Relaxed surfaces of Cu2S4N (C2/m)

Miller indices refer to the conventional cell with roughly a = 74.0 Å, b = 3.6 Å, c = 7.5 Å, beta = 97.6°. A slab's termination, or an adsorbate's site, needn't be the most stable one. Unless it was free, the lattice is the bulk crystal's, which may come from another functional.

A (100) slab (16 Cu, 8 N and 32 S atoms), relaxed in r2SCAN+rVV10:
56
Lattice="3.558 0 0 0 7.5223 0 0 0 48.5846" pbc="T T F"
N 0 4.188 7.1
N 1.779 1.403 7.278
N 0 4.17 8.206
N 1.779 1.134 8.352
Cu 0 4.443 10.047
Cu 1.779 0.51 10.102
S 0 6.673 10.523
S 1.779 3.855 11.293
S 1.779 1.869 11.896
S 0 6.597 12.608
Cu 1.779 5.171 13.346
Cu 0 1.396 13.446
S 0 3.781 14.235
S 1.779 0.898 14.997
S 1.779 6.464 15.415
S 0 3.743 16.214
Cu 0 5.916 17.035
S 0 0.569 17.831
S 1.779 5.366 18.662
S 1.779 3.409 19.087
S 0 0.534 19.815
Cu 0 2.904 20.615
Cu 1.779 6.675 20.685
S 0 5.234 21.497
S 1.779 2.416 22.172
S 1.779 0.454 22.704
S 0 5.175 23.52
Cu 1.779 3.74 24.292
Cu 0 7.501 24.292
S 0 2.304 25.064
S 1.779 7.026 25.881
S 1.779 5.064 26.412
S 0 2.246 27.088
Cu 1.779 0.804 27.9
Cu 0 4.576 27.97
S 0 6.945 28.769
S 1.779 4.07 29.498
S 1.779 2.113 29.922
S 0 6.91 30.753
Cu 0 1.563 31.549
S 0 3.736 32.37
S 1.779 1.015 33.169
S 1.779 6.582 33.588
S 0 3.698 34.35
Cu 0 6.084 35.138
Cu 1.779 2.308 35.239
S 0 0.882 35.976
S 1.779 5.61 36.689
S 1.779 3.624 37.292
S 0 0.806 38.061
Cu 0 3.036 38.537
Cu 1.779 6.969 38.483
N 1.779 6.345 40.233
N 0 3.309 40.378
N 1.779 6.077 41.306
N 0 3.291 41.485
